Relaxed structures from a DFT study of an adlayer of atomic N on Ni(111)

They can include metastable forms and reference structures, such as a clean host or a free molecule. Learned potentials proposed many of the starting structures, and made any amorphous part.

A slab (N12Ni64, net moment 27.7 μB), relaxed in rev-vdW-DF2 with the first 32 atoms held:
76
Lattice="9.8909 0 0 -4.9455 8.5658 0 0 0 20" pbc="T T F"
Ni 0 0 6
Ni 2.473 0 6
Ni 4.946 0 6
Ni 7.418 0 6
Ni -1.236 2.141 6
Ni 1.236 2.141 6
Ni 3.709 2.141 6
Ni 6.182 2.141 6
Ni -2.473 4.283 6
Ni 0 4.283 6
Ni 2.473 4.283 6
Ni 4.946 4.283 6
Ni -3.709 6.424 6
Ni -1.236 6.424 6
Ni 1.236 6.424 6
Ni 3.709 6.424 6
Ni 0 1.428 8.019
Ni 2.473 1.428 8.019
Ni 4.946 1.428 8.019
Ni 7.418 1.428 8.019
Ni -1.236 3.569 8.019
Ni 1.236 3.569 8.019
Ni 3.709 3.569 8.019
Ni 6.182 3.569 8.019
Ni -2.473 5.71 8.019
Ni 0 5.71 8.019
Ni 2.473 5.71 8.019
Ni 4.946 5.71 8.019
Ni -3.709 7.852 8.019
Ni -1.236 7.852 8.019
Ni 1.236 7.852 8.019
Ni 3.709 7.852 8.019
Ni 3.698 0.676 9.986
Ni 4.966 2.832 9.994
Ni 2.496 2.851 9.988
Ni 6.164 4.931 9.998
Ni 1.233 5.011 9.993
Ni -0.016 7.161 9.971
Ni 2.479 7.154 10.001
Ni 4.929 7.182 10.033
Ni 1.236 0.733 10.069
Ni 6.173 0.705 10.073
Ni 8.679 0.724 10.061
Ni 7.452 2.81 10.051
Ni 0.034 2.854 10.101
Ni -2.513 7.152 10.073
Ni -1.207 4.951 10.163
Ni 3.784 5.043 10.197
N -2.588 5.672 11.195
Ni 3.832 1.95 11.931
Ni 1.1 6.592 11.94
Ni 2.427 4.278 12.017
Ni 7.476 0.038 12.1
Ni 6.297 2.189 12.116
N 4.08 5.163 12.062
Ni -2.475 8.554 12.139
Ni 1.393 2.139 12.204
Ni -1.253 6.535 12.185
Ni 4.972 8.465 12.198
Ni -1.06 2.188 12.403
Ni 0.05 4.393 12.357
Ni 5.791 6.156 12.412
Ni -2.496 4.364 12.611
Ni 4.998 0.03 13.122
N 2.782 2.871 13.104
N 0.277 1.299 13.236
N 7.459 1.416 13.226
N 1.409 5.253 13.155
N 5.005 1.869 13.341
Ni 4.598 3.723 13.294
Ni 3.033 6.365 13.268
N 4.627 7.159 13.344
N 1.625 7.655 13.344
N -1.117 3.677 13.438
N -1.502 7.811 13.369
N 6 4.749 13.649

A slab (N14Ni64, net moment 25.9 μB), relaxed in rev-vdW-DF2 with the first 32 atoms held:
78
Lattice="9.8909 0 0 -4.9455 8.5658 0 0 0 20" pbc="T T F"
Ni 0 0 6
Ni 2.473 0 6
Ni 4.946 0 6
Ni 7.418 0 6
Ni -1.236 2.141 6
Ni 1.236 2.141 6
Ni 3.709 2.141 6
Ni 6.182 2.141 6
Ni -2.473 4.283 6
Ni 0 4.283 6
Ni 2.473 4.283 6
Ni 4.946 4.283 6
Ni -3.709 6.424 6
Ni -1.236 6.424 6
Ni 1.236 6.424 6
Ni 3.709 6.424 6
Ni 0 1.428 8.019
Ni 2.473 1.428 8.019
Ni 4.946 1.428 8.019
Ni 7.418 1.428 8.019
Ni -1.236 3.569 8.019
Ni 1.236 3.569 8.019
Ni 3.709 3.569 8.019
Ni 6.182 3.569 8.019
Ni -2.473 5.71 8.019
Ni 0 5.71 8.019
Ni 2.473 5.71 8.019
Ni 4.946 5.71 8.019
Ni -3.709 7.852 8.019
Ni -1.236 7.852 8.019
Ni 1.236 7.852 8.019
Ni 3.709 7.852 8.019
Ni 1.224 0.747 10.018
Ni 6.186 0.721 10.03
Ni 8.667 0.724 10.014
Ni 3.714 0.751 9.992
Ni 0.02 2.845 10.026
Ni 7.415 2.815 10.04
Ni -1.184 4.953 10.039
Ni 0.025 7.145 10.039
Ni 2.439 7.129 10.027
Ni 2.45 2.844 10.091
Ni 4.948 2.822 10.089
Ni 3.622 4.942 10.104
Ni 1.231 4.979 10.064
Ni -2.45 7.181 10.062
Ni 4.932 7.207 10.104
Ni 6.193 4.969 10.155
N -2.356 5.73 11.099
N 4.834 5.75 11.124
Ni 2.483 0.136 11.966
Ni -1.207 2.118 12.005
Ni 4.901 0.051 12.059
Ni -0.039 4.29 12.109
Ni 2.487 8.518 12.052
Ni 0.048 0.024 12.236
Ni 3.654 2.204 12.218
Ni 1.133 6.453 12.262
Ni 6.253 2.18 12.41
Ni 5.068 4.367 12.386
Ni 2.469 4.315 12.483
Ni -1.505 6.395 12.563
Ni 3.822 6.445 12.668
N 7.622 1.293 13.172
N 4.852 1.389 13.205
Ni 0.917 2.266 13.191
N -0.165 7.311 13.236
N 1.469 0.586 13.336
N 6.405 3.713 13.304
N 1.043 5.015 13.326
N 2.358 7.279 13.308
N -0.681 3.152 13.411
N 2.568 2.811 13.474
N 3.832 4.892 13.579
N 4.913 7.47 13.645
Ni -1.966 4.319 13.935
Ni -3.265 7.431 14.005
N -2.383 5.976 14.191

A slab (N14Ni64, net moment 26.1 μB), relaxed in rev-vdW-DF2 with the first 32 atoms held:
78
Lattice="9.8909 0 0 -4.9455 8.5658 0 0 0 20" pbc="T T F"
Ni 0 0 6
Ni 2.473 0 6
Ni 4.946 0 6
Ni 7.418 0 6
Ni -1.236 2.141 6
Ni 1.236 2.141 6
Ni 3.709 2.141 6
Ni 6.182 2.141 6
Ni -2.473 4.283 6
Ni 0 4.283 6
Ni 2.473 4.283 6
Ni 4.946 4.283 6
Ni -3.709 6.424 6
Ni -1.236 6.424 6
Ni 1.236 6.424 6
Ni 3.709 6.424 6
Ni 0 1.428 8.019
Ni 2.473 1.428 8.019
Ni 4.946 1.428 8.019
Ni 7.418 1.428 8.019
Ni -1.236 3.569 8.019
Ni 1.236 3.569 8.019
Ni 3.709 3.569 8.019
Ni 6.182 3.569 8.019
Ni -2.473 5.71 8.019
Ni 0 5.71 8.019
Ni 2.473 5.71 8.019
Ni 4.946 5.71 8.019
Ni -3.709 7.852 8.019
Ni -1.236 7.852 8.019
Ni 1.236 7.852 8.019
Ni 3.709 7.852 8.019
Ni 6.16 0.722 10.031
Ni 8.669 0.73 10.003
Ni 1.206 0.758 10.006
Ni 3.666 0.759 10.016
Ni 7.417 2.804 10.045
Ni 2.479 7.077 10.043
Ni 0.012 7.168 9.998
Ni 0.001 2.84 10.073
Ni 4.964 2.808 10.085
Ni 2.451 2.86 10.068
Ni 3.719 4.917 10.077
Ni -1.16 4.964 10.055
Ni 1.238 4.956 10.057
Ni -2.441 7.216 10.098
Ni 4.977 7.191 10.077
Ni 6.273 4.975 10.166
N 4.928 5.741 11.144
N -2.296 5.772 11.136
N 2.662 6.731 11.817
Ni 4.754 0.08 12.046
Ni 2.19 0.186 12.045
Ni 2.48 8.504 11.981
Ni 8.567 2.14 12.077
Ni 3.593 2.224 12.184
Ni -0.056 4.348 12.176
Ni 5.104 4.234 12.296
Ni 0.91 6.538 12.268
Ni 2.485 4.488 12.473
Ni -1.639 6.534 12.689
Ni 6.214 1.995 12.804
Ni 4.225 6.503 12.869
Ni 0.798 2.283 13.154
N 7.71 1.064 13.312
N 4.641 1.341 13.294
N 2.442 2.912 13.301
N -0.228 7.4 13.329
N 1.209 0.557 13.446
N -0.773 3.258 13.409
N 6.332 3.633 13.43
N 1.05 5.13 13.362
N 3.935 4.867 13.532
Ni 9.296 0.342 13.821
Ni -2.088 4.412 13.938
Ni -3.701 7.411 14.084
N -2.59 6.079 14.182
N 4.439 7.261 14.491

A slab (N14Ni64, net moment 27.1 μB), relaxed in rev-vdW-DF2 with the first 32 atoms held:
78
Lattice="9.8909 0 0 -4.9455 8.5658 0 0 0 20" pbc="T T F"
Ni 0 0 6
Ni 2.473 0 6
Ni 4.946 0 6
Ni 7.418 0 6
Ni -1.236 2.141 6
Ni 1.236 2.141 6
Ni 3.709 2.141 6
Ni 6.182 2.141 6
Ni -2.473 4.283 6
Ni 0 4.283 6
Ni 2.473 4.283 6
Ni 4.946 4.283 6
Ni -3.709 6.424 6
Ni -1.236 6.424 6
Ni 1.236 6.424 6
Ni 3.709 6.424 6
Ni 0 1.428 8.019
Ni 2.473 1.428 8.019
Ni 4.946 1.428 8.019
Ni 7.418 1.428 8.019
Ni -1.236 3.569 8.019
Ni 1.236 3.569 8.019
Ni 3.709 3.569 8.019
Ni 6.182 3.569 8.019
Ni -2.473 5.71 8.019
Ni 0 5.71 8.019
Ni 2.473 5.71 8.019
Ni 4.946 5.71 8.019
Ni -3.709 7.852 8.019
Ni -1.236 7.852 8.019
Ni 1.236 7.852 8.019
Ni 3.709 7.852 8.019
Ni 6.181 0.715 10.013
Ni 8.662 0.715 10.012
Ni 7.422 2.854 10.042
Ni -1.233 4.994 10.042
Ni 1.239 4.989 10.012
Ni 3.713 4.989 10.012
Ni 6.186 4.994 10.041
Ni -0.001 7.138 10.013
Ni 2.476 7.136 9.971
Ni 4.954 7.138 10.012
Ni 1.252 0.718 10.061
Ni 3.701 0.718 10.062
Ni 0.01 2.849 10.068
Ni 2.477 2.84 10.061
Ni 4.944 2.85 10.067
Ni -2.469 7.142 10.067
Ni 1.256 6.428 12.044
Ni 3.701 6.429 12.044
Ni 2.479 8.546 12.044
Ni 2.477 4.287 12.067
Ni 0.012 8.558 12.068
Ni 4.944 8.559 12.068
Ni 6.193 2.127 12.176
Ni 8.654 2.128 12.178
Ni -2.468 4.279 12.171
Ni 0.011 4.29 12.178
Ni 4.944 4.29 12.176
Ni -1.219 6.421 12.176
Ni 6.175 6.421 12.176
Ni 1.231 2.144 12.389
Ni 3.726 2.145 12.392
Ni -2.468 8.549 12.392
N 2.478 7.134 13.099
N 7.423 1.282 13.215
N 0.129 5.779 13.215
N 4.829 5.778 13.215
N -0.07 1.303 13.282
N 5.027 1.302 13.281
N -1.22 3.559 13.268
N 6.175 3.559 13.265
N 1.309 3.692 13.282
N 3.646 3.693 13.281
N -2.467 5.721 13.265
N -3.849 7.844 13.281
N -1.087 7.844 13.281
N 2.478 1.424 13.473

A slab (N14Ni64, net moment 26.3 μB), relaxed in rev-vdW-DF2 with the first 32 atoms held:
78
Lattice="9.8909 0 0 -4.9455 8.5658 0 0 0 20" pbc="T T F"
Ni 0 0 6
Ni 2.473 0 6
Ni 4.946 0 6
Ni 7.418 0 6
Ni -1.236 2.141 6
Ni 1.236 2.141 6
Ni 3.709 2.141 6
Ni 6.182 2.141 6
Ni -2.473 4.283 6
Ni 0 4.283 6
Ni 2.473 4.283 6
Ni 4.946 4.283 6
Ni -3.709 6.424 6
Ni -1.236 6.424 6
Ni 1.236 6.424 6
Ni 3.709 6.424 6
Ni 0 1.428 8.019
Ni 2.473 1.428 8.019
Ni 4.946 1.428 8.019
Ni 7.418 1.428 8.019
Ni -1.236 3.569 8.019
Ni 1.236 3.569 8.019
Ni 3.709 3.569 8.019
Ni 6.182 3.569 8.019
Ni -2.473 5.71 8.019
Ni 0 5.71 8.019
Ni 2.473 5.71 8.019
Ni 4.946 5.71 8.019
Ni -3.709 7.852 8.019
Ni -1.236 7.852 8.019
Ni 1.236 7.852 8.019
Ni 3.709 7.852 8.019
Ni 1.24 0.699 10.043
Ni 3.712 0.7 10.047
Ni 6.185 0.698 10.043
Ni 8.658 0.7 10.047
Ni 0.005 2.854 9.999
Ni 2.474 2.855 9.999
Ni 4.951 2.854 9.999
Ni 7.419 2.855 9.999
Ni -1.234 5.007 10.027
Ni 1.239 5.001 10.02
Ni 3.712 5.007 10.027
Ni 6.185 5.001 10.02
Ni -2.465 7.137 10.078
Ni 0 7.136 10.077
Ni 2.481 7.137 10.078
Ni 4.945 7.136 10.077
Ni 1.24 2.172 12.042
Ni 6.186 2.172 12.042
Ni -1.232 2.146 12.093
Ni 3.714 2.146 12.092
Ni 0.017 4.263 12.068
Ni 2.466 4.264 12.072
Ni 4.962 4.263 12.067
Ni 7.411 4.264 12.072
Ni 1.241 6.412 12.192
Ni 6.186 6.412 12.192
Ni 0.005 0.017 12.251
Ni 2.476 0.017 12.254
Ni 4.951 0.017 12.251
Ni 7.422 0.017 12.254
Ni -1.231 6.392 12.329
Ni 3.714 6.392 12.329
N 0.053 1.549 13.217
N 4.999 1.549 13.217
N 2.428 1.552 13.217
N 7.373 1.551 13.217
N -1.231 3.593 13.178
N 3.716 3.593 13.177
N -2.521 5.565 13.284
N 0.058 5.562 13.282
N 2.424 5.565 13.284
N 5.004 5.563 13.282
N -3.705 7.828 13.323
N 1.24 7.827 13.323
N -1.231 7.858 13.341
N 3.715 7.857 13.34

A slab (N14Ni64, net moment 28 μB), relaxed in rev-vdW-DF2 with the first 32 atoms held:
78
Lattice="9.8909 0 0 -4.9455 8.5658 0 0 0 20" pbc="T T F"
Ni 0 0 6
Ni 2.473 0 6
Ni 4.946 0 6
Ni 7.418 0 6
Ni -1.236 2.141 6
Ni 1.236 2.141 6
Ni 3.709 2.141 6
Ni 6.182 2.141 6
Ni -2.473 4.283 6
Ni 0 4.283 6
Ni 2.473 4.283 6
Ni 4.946 4.283 6
Ni -3.709 6.424 6
Ni -1.236 6.424 6
Ni 1.236 6.424 6
Ni 3.709 6.424 6
Ni 0 1.428 8.019
Ni 2.473 1.428 8.019
Ni 4.946 1.428 8.019
Ni 7.418 1.428 8.019
Ni -1.236 3.569 8.019
Ni 1.236 3.569 8.019
Ni 3.709 3.569 8.019
Ni 6.182 3.569 8.019
Ni -2.473 5.71 8.019
Ni 0 5.71 8.019
Ni 2.473 5.71 8.019
Ni 4.946 5.71 8.019
Ni -3.709 7.852 8.019
Ni -1.236 7.852 8.019
Ni 1.236 7.852 8.019
Ni 3.709 7.852 8.019
Ni 1.236 0.714 10.024
Ni 3.726 0.708 10.012
Ni 8.642 0.716 10.039
Ni 4.959 2.843 10.012
Ni -0.008 2.865 10.039
Ni 2.477 2.853 9.99
Ni 1.224 4.999 10.038
Ni 3.709 4.997 10.024
Ni 6.199 4.991 10.012
Ni -2.459 7.126 10.012
Ni 2.465 7.147 10.038
Ni 4.95 7.136 9.99
Ni 6.189 0.709 10.091
Ni 7.421 2.854 10.064
Ni -1.229 4.993 10.091
Ni 0.002 7.137 10.064
Ni 2.448 0.014 12.044
Ni 4.921 4.297 12.044
Ni 0.023 0.004 12.068
Ni 1.244 2.119 12.069
Ni 3.704 2.144 12.093
Ni 2.496 4.287 12.068
Ni 3.717 6.402 12.068
Ni 6.177 6.427 12.093
Ni -1.228 2.136 12.188
Ni 1.245 6.419 12.187
Ni 4.929 0.009 12.262
Ni 6.166 2.151 12.261
Ni 7.402 4.291 12.261
Ni -1.252 6.434 12.262
Ni 0.03 4.265 12.354
Ni 2.503 8.548 12.354
N 3.572 0.735 13.229
N 2.447 2.87 13.182
N 4.859 2.963 13.229
N 6.045 5.018 13.229
N -2.56 7.246 13.229
N 4.92 7.153 13.182
N 8.817 0.691 13.295
N 0.101 2.726 13.295
N 7.442 2.842 13.333
N 1.4 4.974 13.295
N 2.574 7.008 13.295
N 0.024 7.124 13.334
N 6.173 0.719 13.358
N -1.245 5.002 13.358

A slab (N15Ni64, net moment 25.6 μB), relaxed in rev-vdW-DF2 with the first 32 atoms held:
79
Lattice="9.8909 0 0 -4.9455 8.5658 0 0 0 20" pbc="T T F"
Ni 0 0 6
Ni 2.473 0 6
Ni 4.946 0 6
Ni 7.418 0 6
Ni -1.236 2.141 6
Ni 1.236 2.141 6
Ni 3.709 2.141 6
Ni 6.182 2.141 6
Ni -2.473 4.283 6
Ni 0 4.283 6
Ni 2.473 4.283 6
Ni 4.946 4.283 6
Ni -3.709 6.424 6
Ni -1.236 6.424 6
Ni 1.236 6.424 6
Ni 3.709 6.424 6
Ni 0 1.428 8.019
Ni 2.473 1.428 8.019
Ni 4.946 1.428 8.019
Ni 7.418 1.428 8.019
Ni -1.236 3.569 8.019
Ni 1.236 3.569 8.019
Ni 3.709 3.569 8.019
Ni 6.182 3.569 8.019
Ni -2.473 5.71 8.019
Ni 0 5.71 8.019
Ni 2.473 5.71 8.019
Ni 4.946 5.71 8.019
Ni -3.709 7.852 8.019
Ni -1.236 7.852 8.019
Ni 1.236 7.852 8.019
Ni 3.709 7.852 8.019
Ni 1.236 0.712 10.039
Ni 3.711 0.706 10.038
Ni 6.182 0.698 10.034
Ni 8.652 0.706 10.038
Ni 0.004 2.858 10.037
Ni 2.469 2.858 10.037
Ni 4.945 2.853 9.996
Ni 7.42 2.853 9.996
Ni -1.224 5.002 10.034
Ni 3.697 5.001 10.034
Ni 6.183 4.995 9.996
Ni -2.467 7.138 10.038
Ni 4.939 7.137 10.038
Ni 1.236 4.996 10.072
Ni 0.002 7.135 10.072
Ni 2.471 7.135 10.073
Ni 6.183 2.166 12.027
Ni 4.97 4.266 12.026
Ni 7.395 4.266 12.028
Ni 3.718 2.144 12.117
Ni 8.647 2.142 12.116
Ni 6.181 6.412 12.117
Ni 4.949 0.018 12.236
Ni 7.414 0.017 12.24
Ni 1.237 2.143 12.155
Ni -0.02 4.273 12.241
Ni 2.492 4.273 12.236
Ni -1.252 6.408 12.238
Ni 1.236 6.422 12.232
Ni 3.724 6.407 12.239
Ni -2.469 8.561 12.158
Ni 4.941 8.56 12.157
N -0.023 1.439 13.248
N 2.499 1.44 13.248
N 5.02 1.536 13.227
N 7.347 1.536 13.229
N -1.369 3.571 13.229
N 3.843 3.574 13.228
N -2.532 5.589 13.227
N 5.007 5.588 13.229
N -3.708 7.82 13.249
N 1.238 3.549 13.302
N -0.01 5.702 13.339
N 2.484 5.7 13.338
N -1.249 7.858 13.302
N 1.236 7.862 13.339
N 3.725 7.857 13.303

A slab (N15Ni64, net moment 27.5 μB), relaxed in rev-vdW-DF2 with the first 32 atoms held:
79
Lattice="9.8909 0 0 -4.9455 8.5658 0 0 0 20" pbc="T T F"
Ni 0 0 6
Ni 2.473 0 6
Ni 4.946 0 6
Ni 7.418 0 6
Ni -1.236 2.141 6
Ni 1.236 2.141 6
Ni 3.709 2.141 6
Ni 6.182 2.141 6
Ni -2.473 4.283 6
Ni 0 4.283 6
Ni 2.473 4.283 6
Ni 4.946 4.283 6
Ni -3.709 6.424 6
Ni -1.236 6.424 6
Ni 1.236 6.424 6
Ni 3.709 6.424 6
Ni 0 1.428 8.019
Ni 2.473 1.428 8.019
Ni 4.946 1.428 8.019
Ni 7.418 1.428 8.019
Ni -1.236 3.569 8.019
Ni 1.236 3.569 8.019
Ni 3.709 3.569 8.019
Ni 6.182 3.569 8.019
Ni -2.473 5.71 8.019
Ni 0 5.71 8.019
Ni 2.473 5.71 8.019
Ni 4.946 5.71 8.019
Ni -3.709 7.852 8.019
Ni -1.236 7.852 8.019
Ni 1.236 7.852 8.019
Ni 3.709 7.852 8.019
Ni 3.712 0.708 10.03
Ni 2.467 2.84 10.01
Ni 4.957 2.84 10.01
Ni 1.225 4.994 10.01
Ni 3.712 4.995 10.014
Ni 6.201 4.994 10.01
Ni -2.467 7.138 10.03
Ni 0.001 7.138 10.029
Ni 2.469 7.149 10.01
Ni 4.956 7.15 10.01
Ni 1.233 0.716 10.057
Ni 6.192 0.716 10.057
Ni 8.658 0.717 10.067
Ni -0.001 2.85 10.067
Ni 7.426 2.85 10.067
Ni -1.233 4.986 10.057
Ni 2.504 4.296 12.031
Ni 4.924 4.295 12.03
Ni 3.713 6.39 12.03
Ni 3.713 2.15 12.114
Ni 1.25 6.415 12.114
Ni 6.176 6.415 12.113
Ni 4.954 -0.001 12.155
Ni -1.231 2.137 12.236
Ni 1.257 2.154 12.247
Ni 6.171 2.154 12.245
Ni 0.027 4.285 12.246
Ni 7.401 4.285 12.246
Ni -1.232 6.416 12.155
Ni 2.483 8.54 12.246
Ni 4.944 8.539 12.248
Ni -2.472 8.565 12.159
N 2.541 2.976 13.239
N 4.885 2.974 13.239
N 1.378 4.989 13.239
N 6.049 4.989 13.239
N 2.549 7.018 13.239
N 4.875 7.016 13.239
N 1.257 0.701 13.313
N 3.714 0.741 13.253
N 6.169 0.701 13.31
N -1.232 5.013 13.31
N -2.495 7.119 13.253
N 0.029 7.121 13.252
N 8.658 0.698 13.352
N 0.015 2.859 13.351
N 7.412 2.858 13.351

A slab (N16Ni64, net moment 24.8 μB), relaxed in rev-vdW-DF2 with the first 32 atoms held:
80
Lattice="9.8909 0 0 -4.9455 8.5658 0 0 0 20" pbc="T T F"
Ni 0 0 6
Ni 2.473 0 6
Ni 4.946 0 6
Ni 7.418 0 6
Ni -1.236 2.141 6
Ni 1.236 2.141 6
Ni 3.709 2.141 6
Ni 6.182 2.141 6
Ni -2.473 4.283 6
Ni 0 4.283 6
Ni 2.473 4.283 6
Ni 4.946 4.283 6
Ni -3.709 6.424 6
Ni -1.236 6.424 6
Ni 1.236 6.424 6
Ni 3.709 6.424 6
Ni 0 1.428 8.019
Ni 2.473 1.428 8.019
Ni 4.946 1.428 8.019
Ni 7.418 1.428 8.019
Ni -1.236 3.569 8.019
Ni 1.236 3.569 8.019
Ni 3.709 3.569 8.019
Ni 6.182 3.569 8.019
Ni -2.473 5.71 8.019
Ni 0 5.71 8.019
Ni 2.473 5.71 8.019
Ni 4.946 5.71 8.019
Ni -3.709 7.852 8.019
Ni -1.236 7.852 8.019
Ni 1.236 7.852 8.019
Ni 3.709 7.852 8.019
Ni 1.237 0.711 10.034
Ni 3.71 0.712 10.034
Ni 6.182 0.712 10.034
Ni 8.655 0.712 10.034
Ni 0 2.853 10.034
Ni 2.473 2.853 10.034
Ni 4.946 2.853 10.034
Ni 7.419 2.853 10.034
Ni -1.236 4.995 10.034
Ni 1.237 4.995 10.034
Ni 3.71 4.995 10.034
Ni 6.182 4.994 10.034
Ni -2.472 7.136 10.034
Ni 0.001 7.136 10.034
Ni 2.473 7.136 10.035
Ni 4.946 7.136 10.034
Ni -1.236 2.139 12.154
Ni 1.237 2.139 12.154
Ni 3.71 2.139 12.155
Ni 6.183 2.139 12.153
Ni 0 4.28 12.153
Ni 2.474 4.28 12.154
Ni 4.946 4.28 12.155
Ni 7.419 4.28 12.154
Ni -1.236 6.421 12.154
Ni 1.237 6.421 12.154
Ni 3.71 6.421 12.154
Ni 6.183 6.421 12.154
Ni -4.945 8.563 12.154
Ni -2.472 8.563 12.154
Ni 0.001 8.563 12.154
Ni 2.473 8.563 12.154
N 0.002 1.424 13.269
N 2.474 1.424 13.269
N 4.948 1.424 13.269
N 7.42 1.425 13.269
N -1.234 3.566 13.269
N 1.238 3.566 13.268
N 3.711 3.566 13.269
N 6.184 3.566 13.269
N -2.471 5.707 13.269
N 0.002 5.707 13.269
N 2.475 5.707 13.269
N 4.947 5.707 13.269
N -3.707 7.849 13.269
N -1.234 7.849 13.269
N 1.238 7.849 13.269
N 3.711 7.849 13.269
